Relaxed structures: amorphous Ge15S58Se27

A learned potential made each cell by melting and quenching, and DFT then relaxed it at 0 K.

A cell of the glass, with its volume free (Ge15S58Se27), relaxed in r2SCAN+rVV10:
100
Lattice="14.3105 0 0 0 14.3105 0 0 0 14.3105" pbc="T T T"
S 13.599 11.958 0.061
Se 5.585 12.181 0.218
S 1.002 10.831 0.25
S 8.296 4.423 0.391
Se 10.8 10.112 0.385
S 11.938 0.782 0.82
Se 11.75 8.077 1.065
S 7.572 8.232 1.14
S 4.757 4.649 1.199
Se 10.055 3.386 1.258
Se 3.849 9.057 1.608
Se 2.982 1.388 1.877
Ge 6.799 4.126 2.051
S 11.573 4.72 2.127
Ge 4.775 11.165 2.175
S 13.215 1.147 2.408
S 7.032 1.919 2.38
Se 1.13 4.619 2.472
Ge 3.292 3.635 2.584
Se 8.689 6.951 2.572
S 0.476 8.703 2.727
S 14.263 13.808 2.788
S 3.029 12.242 3.108
Se 9.725 13.77 3.264
S 7.266 5.658 3.645
Ge 2.533 9.04 3.581
S 6.503 10.882 3.575
S 12.827 12.397 3.68
S 6.027 8.906 4.14
S 13.853 7.58 4.175
Se 11.133 5.17 4.257
Ge 1.132 6.005 4.403
Ge 6.898 1.373 4.527
S 4.07 3.884 4.644
S 2.922 10.967 4.714
S 11.542 13.472 4.707
S 8.109 13.756 4.722
S 4.946 0.327 4.875
Se 3.124 7.18 4.904
Se 12.009 3.511 5.649
Se 1.558 1.077 5.77
Se 10.278 1.919 5.839
Ge 3.739 1.967 5.778
S 7.084 8.559 5.811
S 6.852 3.141 5.905
S 0.69 4.619 6.112
S 0.065 10.551 6.743
Ge 8.749 3.214 7.082
Se 9.404 5.497 7.23
Se 10.283 10.705 7.17
S 6.043 9.243 7.471
S 1.715 9.646 7.567
S 0.761 5.86 7.75
S 4.505 2.462 7.847
Ge 1.777 0.466 8.066
S 12.019 7.727 8.129
S 7.058 10.908 8.098
S 11.586 12.249 8.064
S 3.236 13.069 8.088
S 7.658 6.072 8.459
Ge 13.246 10.846 8.642
S 13.341 2.39 8.739
Se 13.074 5.877 8.689
S 8.845 10.18 8.787
Ge 2.277 11.287 9.006
S 11.37 2.233 9.142
Se 2.684 2.379 9.105
Se 14.042 0.237 9.215
S 8.208 2.585 9.189
S 12.424 9.028 9.677
S 2.271 7.332 9.971
Ge 8.133 4.633 10.11
S 0.381 11.764 10.121
S 3.901 10.406 10.261
S 9.082 13.336 10.285
S 3.583 5.848 10.447
Se 10.219 5.311 11.038
Ge 11.077 3.122 11.247
S 7.473 12.515 11.294
Se 2.713 8.945 11.429
Se 6.47 4.569 11.799
S 12.259 14.048 11.757
S 2.656 4.769 11.93
Ge 10.064 14.25 12.096
Se 6.34 6.907 12.16
Se 13.099 3.422 12.441
S 9.52 2.047 12.483
S 13.691 7.372 12.646
S 8.492 11.492 12.722
S 2.293 11.482 13.115
Ge 13.114 1.199 13.245
S 0.963 0.541 13.342
S 12.257 10.893 13.253
Se 8.169 7.744 13.376
S 2.406 6.193 13.475
S 11.89 6.963 13.452
S 9.201 13.094 13.841
Se 3.524 13.134 13.933
Se 2.262 2.165 14.013
S 0.488 6.118 13.976

A cell of the glass, with its volume free (Ge15S58Se27), relaxed in r2SCAN+rVV10:
100
Lattice="14.1285 0 0 0 14.1285 0 0 0 14.1285" pbc="T T T"
S 12.482 0.835 0.026
S 4.338 4.701 0.264
S 10.763 13.915 0.513
Se 6.623 1.267 0.643
S 9.75 3.155 0.685
Ge 0.392 8.367 0.739
S 5.063 11.917 0.711
Se 11.828 3.908 0.918
S 8.505 11.283 0.931
S 1.808 13.265 0.923
Ge 13.677 13.271 0.906
S 2.137 9.756 1.038
Se 1.343 6.243 1.205
S 7.496 5.591 1.691
Ge 9.864 1.296 1.937
Se 11.684 6.017 1.85
Se 12.881 9.231 2.232
S 7.8 0.525 2.364
Se 1.844 3.243 2.529
S 2.833 6.929 2.68
Se 6.725 9.066 2.952
S 12.99 12.895 3.003
Se 6.231 6.67 3.086
S 3.122 1.58 3.288
Se 5.123 2.443 3.334
S 0.344 9.674 3.789
Se 0.888 13.547 3.872
Se 11.092 1.443 3.958
S 3.741 10.433 4.149
Se 12.093 5.786 4.18
Ge 2.397 4.426 4.532
S 1.96 6.618 4.504
Se 10.348 8.7 4.576
S 5.305 9.357 4.67
Se 4.334 12.683 4.721
S 9.794 3.025 4.85
Se 4.743 4.182 4.916
S 10.236 6.476 5.048
Se 6.49 12.478 5.363
S 13.937 8.821 5.523
Se 8.503 9.396 5.787
S 0.528 14.023 5.964
S 8.427 2.118 6.092
S 1.079 3.517 6.088
Se 12.591 10.351 6.442
S 10.152 12.797 6.495
S 3.925 1.286 6.808
Se 1.414 12.297 7.024
S 11.249 0.132 7.415
S 6.309 11.483 7.431
Ge 2.631 2.965 7.575
Ge 9.857 1.874 7.821
S 11.358 3.614 7.823
S 9.251 9.429 7.896
S 13.862 11.283 7.993
S 3.911 4.714 8.128
S 5.973 7.603 8.122
Se 13.345 6.776 8.154
Ge 9.435 11.602 8.303
S 5.074 0.958 8.459
S 2.771 8.124 8.491
S 7.401 12.51 8.793
S 1.381 2.212 9.245
S 0.388 5.363 9.343
Ge 2.532 6.04 9.345
S 4.572 8.686 9.268
Se 7.489 6.73 9.383
Se 12.519 8.447 9.606
S 4.069 13.775 9.711
S 11.765 3.776 9.816
Se 8.767 1.79 9.941
S 10.927 11.695 9.964
Se 6.478 4.702 10.284
S 10.422 5.089 10.649
Ge 2.814 1.245 10.653
S 10.476 0.895 11.032
Ge 11.389 7.068 11.177
S 3.24 6.307 11.442
Se 9.938 12.95 11.49
S 4.339 2.545 11.619
S 6.443 10.814 11.901
S 1.162 0.581 12.018
S 2.84 11.216 12.007
S 9.519 8.045 12.063
Se 7.619 4.342 12.284
Ge 3.271 4.337 12.451
S 12.94 6.528 12.718
S 14.056 8.28 12.67
S 1.13 3.757 12.867
S 7.363 0.122 13.022
S 6.268 7.646 12.98
Ge 4.626 10.461 13.164
Se 13.365 11.574 13.379
S 1.492 1.869 13.591
Ge 6.937 12.132 13.642
S 4.473 8.335 13.831
Ge 1.539 11.413 13.797
Ge 6.323 5.593 13.856
S 10.081 8.586 13.972
S 10.174 10.631 14.067

A cell of the glass, with its volume free (Ge15S58Se27), relaxed in r2SCAN+rVV10:
100
Lattice="14.1218 0 0 0 14.1218 0 0 0 14.1218" pbc="T T T"
S 6.262 6.639 0.048
Se 8.991 4.085 0.232
Ge 10.25 11.045 0.212
S 2.589 12.011 0.302
S 8.541 12.523 0.392
Se 13.629 2.265 0.713
S 7.854 7.57 0.943
S 0.379 9.8 1.071
S 4.266 2.611 1.188
S 2.44 6.631 1.48
Se 10.519 0.877 1.565
Se 1.031 4.928 1.773
S 11.83 2.626 1.932
Ge 8.658 5.718 1.913
S 10.819 10.046 2.105
Se 5.446 1.136 2.197
Se 13.27 13.016 2.439
Ge 1.509 8.418 2.452
Ge 12.97 10.657 2.454
S 10.644 6.168 2.849
S 3.572 9.176 2.917
S 11.254 13.627 3.129
S 3.389 11.22 3.183
S 7.163 4.963 3.441
S 3.781 0.413 3.672
S 6.946 10.899 4.001
S 8.039 14.091 3.979
S 6.457 6.737 4.081
Se 14.103 7.757 4.142
Se 3.912 3.745 4.496
Se 13.653 10.022 4.631
Ge 4.913 11.443 4.808
Ge 9.974 6.443 4.948
S 3.444 5.722 5.234
Se 7.786 1.74 5.283
Ge 8.204 12.25 5.269
Se 8.02 7.7 5.419
Se 10.187 10.924 5.384
Se 4.697 13.747 5.482
S 10.126 4.472 6.032
S 11.531 7.636 6.045
S 10.961 0.738 6.132
Se 1.468 5.364 6.17
S 2.668 9.184 6.191
S 3.132 2.545 6.383
Se 4.776 9.703 6.445
S 12.379 13.46 6.564
Se 11.226 11.725 7.297
S 7.517 12.716 7.339
Ge 8.086 0.772 7.447
S 2.626 4.021 7.599
S 13.403 2.53 7.82
S 10.472 7.653 7.806
S 10.211 1.265 8.006
Ge 9.928 5.434 8.022
S 1.726 9.83 7.954
S 13.16 4.486 8.261
S 7.744 5.274 8.415
Se 0.443 8.212 8.543
Se 2.077 13.472 8.477
Se 6.425 1.908 8.679
S 7.877 8.971 9.122
S 2.028 6.746 9.386
S 0.421 12.565 9.483
S 0.201 1.893 9.611
Se 11.445 4.605 9.663
S 4.809 8.725 9.669
Ge 7.47 6.882 9.918
S 12.083 9.943 10.089
S 3.662 13.742 10.05
S 6.372 9.88 10.242
Se 13.287 0.225 10.421
S 3.783 1.597 10.464
S 5.298 6.891 10.526
S 9.238 12.377 10.646
S 1.305 5.436 10.688
S 9.377 2.27 10.823
S 12.076 8.065 10.842
Ge 7.163 2.028 10.946
Se 2.623 10.489 11.396
S 8.858 6.398 11.601
Ge 10.702 10.95 11.555
Se 5.876 3.849 11.831
Se 2.314 2.181 12.057
S 6.685 0.233 12.193
Ge 8.741 13.538 12.508
Se 10.211 1.305 12.645
S 1.87 6.102 12.598
S 13.24 8.41 12.586
S 1.585 12.15 12.666
S 9.62 9.497 12.846
Ge 7.485 5.211 12.903
S 13.326 3.456 12.992
Se 3.471 9.217 13.129
S 11.876 12.034 13.17
S 5.278 10.346 13.746
Ge 0.08 5.4 13.758
S 12.559 6.987 13.836
S 4.553 12.326 13.915
Se 2.924 1.226 14.056

A cell of the glass, with its volume free (Ge15S58Se27), relaxed in r2SCAN+rVV10:
100
Lattice="14.2072 0 0 0 14.2072 0 0 0 14.2072" pbc="T T T"
S 4.921 11.563 0.117
Se 1.776 2.587 0.294
S 11.408 2.635 0.323
Ge 7.592 5.674 0.376
Ge 11.588 0.452 0.808
S 2.729 6.715 0.827
Se 8.329 9.181 0.889
S 2.729 8.751 1.124
S 6.86 7.637 1.31
S 5.917 0.724 1.406
Se 0.463 4.165 1.47
S 9.651 14.109 1.839
S 2.78 1.452 1.893
Se 13.474 7.475 1.946
S 5.158 10.669 1.913
S 10.844 10.841 1.938
S 8.154 4.213 2.016
S 13.397 0.518 2.129
S 4.677 2.216 2.124
Ge 12.853 2.696 2.05
S 3.958 5.834 2.175
Ge 0.984 8.981 2.511
S 9.839 9.257 2.625
S 0.319 11.094 2.627
Se 6.89 11.658 2.897
Se 10.35 12.614 3.267
S 10.627 6.345 3.443
Se 2.572 4.75 3.693
Se 7.191 5.22 3.782
S 11.838 2.714 4.047
Ge 12.498 7.445 4.096
Se 5.59 13.057 4.359
S 7.988 1.654 4.528
Se 5.301 8.359 4.469
S 1.393 8.272 4.64
Ge 11.356 4.745 4.806
Ge 13.912 10.913 4.777
Se 12.027 9.516 5.215
S 4.01 5.318 5.299
Ge 8.012 3.695 5.414
S 7.256 8.817 5.393
Se 13.263 5.844 5.669
S 1.552 10.021 5.718
Se 13.288 12.985 5.744
S 1.57 3.334 5.836
S 1.035 13.964 5.881
S 6.637 12.817 6.269
S 9.905 4.325 6.442
Ge 7.542 0.655 6.483
Se 4.329 8.666 6.635
S 3.112 4.127 6.72
Se 7.5 7.188 6.828
S 2.15 12.83 7.239
S 5.854 1.898 7.317
S 6.76 3.74 7.301
S 9.522 0.921 7.489
S 5.307 7.001 7.567
S 9.366 10.817 7.752
S 12.291 8.196 8.665
S 0.081 2.211 8.816
Se 10.994 11.917 8.771
S 1.005 12.41 8.841
S 1.428 8.439 9.001
S 13.791 9.43 9.098
S 6.127 9.878 9.251
Ge 9.592 13.818 9.279
Ge 8.088 10.827 9.601
Se 13.222 3.933 9.658
S 10.455 5.645 9.674
S 4.403 4.467 10.021
S 7.643 12.992 9.962
S 13.709 0.725 10.176
S 1.194 13.865 10.322
Se 4.998 1.002 10.635
Se 12.014 6.937 10.572
S 3.46 11.401 10.722
S 7.03 6.836 10.801
S 10.265 0.924 10.971
Se 3.403 2.778 10.981
S 7.91 3.59 10.986
Ge 8.86 5.598 11.204
Ge 1.888 8.634 11.201
Se 9.1 9.428 11.233
Ge 5.057 9.927 11.235
Ge 6.11 4.879 11.383
S 4.012 7.97 11.549
Se 11.256 10.343 11.611
S 13.99 4.126 11.755
S 1.848 10.78 11.841
S 1.378 5.336 11.906
S 5.011 0.013 12.543
S 9.926 13.815 12.498
Se 0.449 7.431 12.62
Se 6.515 10.684 12.958
Se 11.928 13.159 13.222
Se 9.647 5.979 13.414
S 11.77 9.279 13.534
S 13.679 9.827 13.531
S 6.496 1 13.699
Se 5.586 4.724 13.667

A cell of the glass, with its volume free (Ge15S58Se27), relaxed in r2SCAN+rVV10:
100
Lattice="14.0509 0 0 0 14.0509 0 0 0 14.0509" pbc="T T T"
Se 0.442 3.349 0.243
S 4.169 3.699 0.435
S 13.401 7.772 0.389
S 9.831 9.188 0.416
S 5.346 7.985 0.535
Se 3.707 12.519 0.534
S 7.755 12.45 0.484
Se 5.276 1.707 0.691
Se 0.275 13.545 0.896
S 2.376 0.148 1.026
Se 3.226 7.44 1.121
S 11.041 12.509 1.222
S 9.316 1.633 1.411
Ge 2.205 9.548 1.555
Ge 9.135 13.499 1.897
S 7.83 4.772 2.246
S 13.495 3.48 2.313
Se 9.986 5.185 2.327
Se 3.656 11.177 2.466
Se 5.8 1.573 2.927
Ge 7.952 2.615 2.868
S 0.073 5.229 2.938
S 0.542 9.265 3.077
S 2.494 2.919 3.251
S 2.169 4.804 3.674
S 6.478 12.238 3.7
S 11.482 0.954 3.82
Se 10.296 8.931 3.898
S 1.137 0.121 4.249
S 1.372 7.791 4.212
Se 8.525 13.063 4.155
S 6.626 8.745 4.311
Ge 10.47 5.682 4.638
S 11.791 7.504 4.666
S 2.173 1.702 4.961
S 3.167 8.432 4.956
S 13.016 11.862 5.026
Ge 13.093 0.042 5.078
S 8.485 2.707 5.067
Se 6.106 10.721 5.193
Ge 10.641 2.301 5.404
Ge 8.537 8.366 5.423
Se 5.285 3.679 5.741
S 11.786 4.201 5.671
S 8.651 6.183 5.856
S 2.469 11.809 6.061
Se 11.333 11.236 6.325
S 5.867 0.14 6.585
Ge 2.446 9.665 6.699
S 4.331 5.396 6.757
Se 0.147 9.206 6.985
S 12.978 1.031 7.085
S 0.669 5.797 7.191
S 10.931 1.15 7.314
Se 8.553 9.783 7.399
Ge 5.895 2.208 7.508
Se 5.797 6.674 7.753
S 1.73 12.562 7.816
Se 1.476 3.923 7.882
S 5.51 12.945 8.177
Ge 0.038 11.114 8.373
S 11.972 11.863 8.368
S 7.911 2.616 8.454
S 3.723 9.302 8.467
S 13.613 3.429 9.014
Se 13.993 6.782 9.102
S 8.533 8.44 9.122
Se 7.382 12.74 9.312
S 4.691 2.276 9.377
S 10.501 7.781 9.352
S 10.341 5.756 9.472
Se 5.426 6.043 10.01
S 3.244 6.256 10.176
Ge 6.748 2.153 10.302
S 13.877 4.909 10.35
Ge 2.626 9.775 10.362
S 0.55 10.628 10.491
S 12.713 13.496 11.038
Se 7.092 0.007 11.263
S 4.053 11.278 11.313
Se 1.918 0.604 11.493
S 10.723 13.622 11.465
Se 2.061 2.96 11.635
Se 10.089 11.486 11.594
Ge 9.912 5.538 11.678
Se 2.723 7.782 11.679
S 5.641 10.06 11.72
S 7.093 3.586 12.007
Se 9.281 3.299 12.177
S 8.428 7.187 12.196
S 4.031 3.607 12.482
S 9.962 8.534 12.51
Ge 13.923 0.362 12.739
S 13.202 6.71 12.681
Se 12.8 2.431 12.986
S 11.621 5.489 13.144
S 1.277 10.285 13.663
S 5.669 9.812 13.808
Ge 9.643 11.38 13.934
S 13.359 9.776 14.043

A cell of the glass, with its volume free (Ge15S58Se27), relaxed in r2SCAN+rVV10:
100
Lattice="14.1499 0 0 0 14.1499 0 0 0 14.1499" pbc="T T T"
Ge 6.557 10.113 0.241
S 0.726 1.03 0.296
S 9.305 4.932 0.304
Se 0.315 8.542 0.305
S 11.082 12.462 0.449
S 3.048 12.164 0.531
S 4.561 9.164 0.62
Ge 2.748 0.216 0.842
S 0.105 10.679 0.811
S 1.176 2.912 0.981
S 4.709 5.472 1.551
S 7.119 2.785 1.65
Se 12.729 7.728 1.732
S 8.995 3.393 1.881
S 1.739 11.302 1.878
S 7.579 10.283 2.236
S 12.528 4.422 2.299
Se 11.878 13.405 2.306
Ge 4.966 8.583 2.744
S 7.208 8.318 2.756
Se 5.719 3.936 2.915
S 13.541 6.178 3.043
S 3.858 6.637 2.996
S 2.906 0.601 3.073
Ge 1.461 2.302 3.131
S 10.505 12.521 3.771
S 8.811 13.699 3.758
Se 12.124 3.287 4.068
S 2.124 4.209 4.072
Se 13.7 1.412 4.164
Se 4.451 10.412 4.204
S 10.097 5.805 4.345
Se 0.479 9.918 4.715
S 11.368 9.162 4.825
Se 0.586 12.277 4.926
S 8.32 5.391 5.234
Se 9.246 9.594 5.256
Ge 2.673 9.677 5.601
Ge 8.799 0.355 5.848
Ge 11.25 7.143 5.839
Ge 3.107 3.636 5.994
S 2.548 7.449 5.957
Se 7.241 2.144 6.061
Se 3.547 1.314 6.22
S 5.033 4.762 6.289
Se 13.344 6.115 6.337
S 10.93 0.785 6.351
S 6.264 7.984 6.46
S 8.58 3.845 6.56
Ge 4.432 6.809 6.954
S 7.961 12.768 7.016
Se 0.968 12.318 7.211
S 2.918 11.236 7.252
Se 9.395 9.492 7.574
Se 5.704 9.786 7.61
S 10.04 7.372 7.723
S 1.939 4.389 7.774
S 0.591 2.938 8.044
S 12.769 9.869 8.335
S 3.587 1.695 8.444
Ge 10.948 1.4 8.495
Se 13.539 6.606 8.636
S 0.243 8.628 8.597
S 11.162 3.653 8.652
Se 7.634 5.575 8.883
S 1.732 1.406 9.089
S 12.896 0.592 9.239
S 4.053 6.91 9.167
Ge 7.901 13.36 9.157
Ge 5.619 8.44 9.586
S 9.288 0.823 9.878
S 6.122 0.258 10.048
Se 6.457 3.907 10.049
S 7.54 7.403 10.132
S 4.733 12.905 10.176
Se 8.032 11.272 10.301
Ge 12.595 10.474 10.474
S 11.206 3.722 10.695
S 11.09 12.056 10.819
S 0.516 11.345 10.861
Ge 12.419 13.791 11.215
S 13.126 3.495 11.436
S 4.787 9.557 11.36
Ge 5.948 11.469 11.39
S 11.895 8.63 11.566
Se 7.816 3.165 11.777
S 1.027 6.387 11.842
Se 3.285 2.308 12.045
Se 3.908 4.564 12.05
S 0.146 12.936 12.101
Se 13.378 5.363 12.602
S 11.488 0.976 12.79
Se 7.749 8.622 12.965
S 2.499 5.863 13.166
S 11.138 9.524 13.309
Se 7.506 4.997 13.351
S 6.284 12.151 13.497
S 10.055 13.901 13.594
Se 4.513 1.25 13.763
S 9.708 8.295 13.986
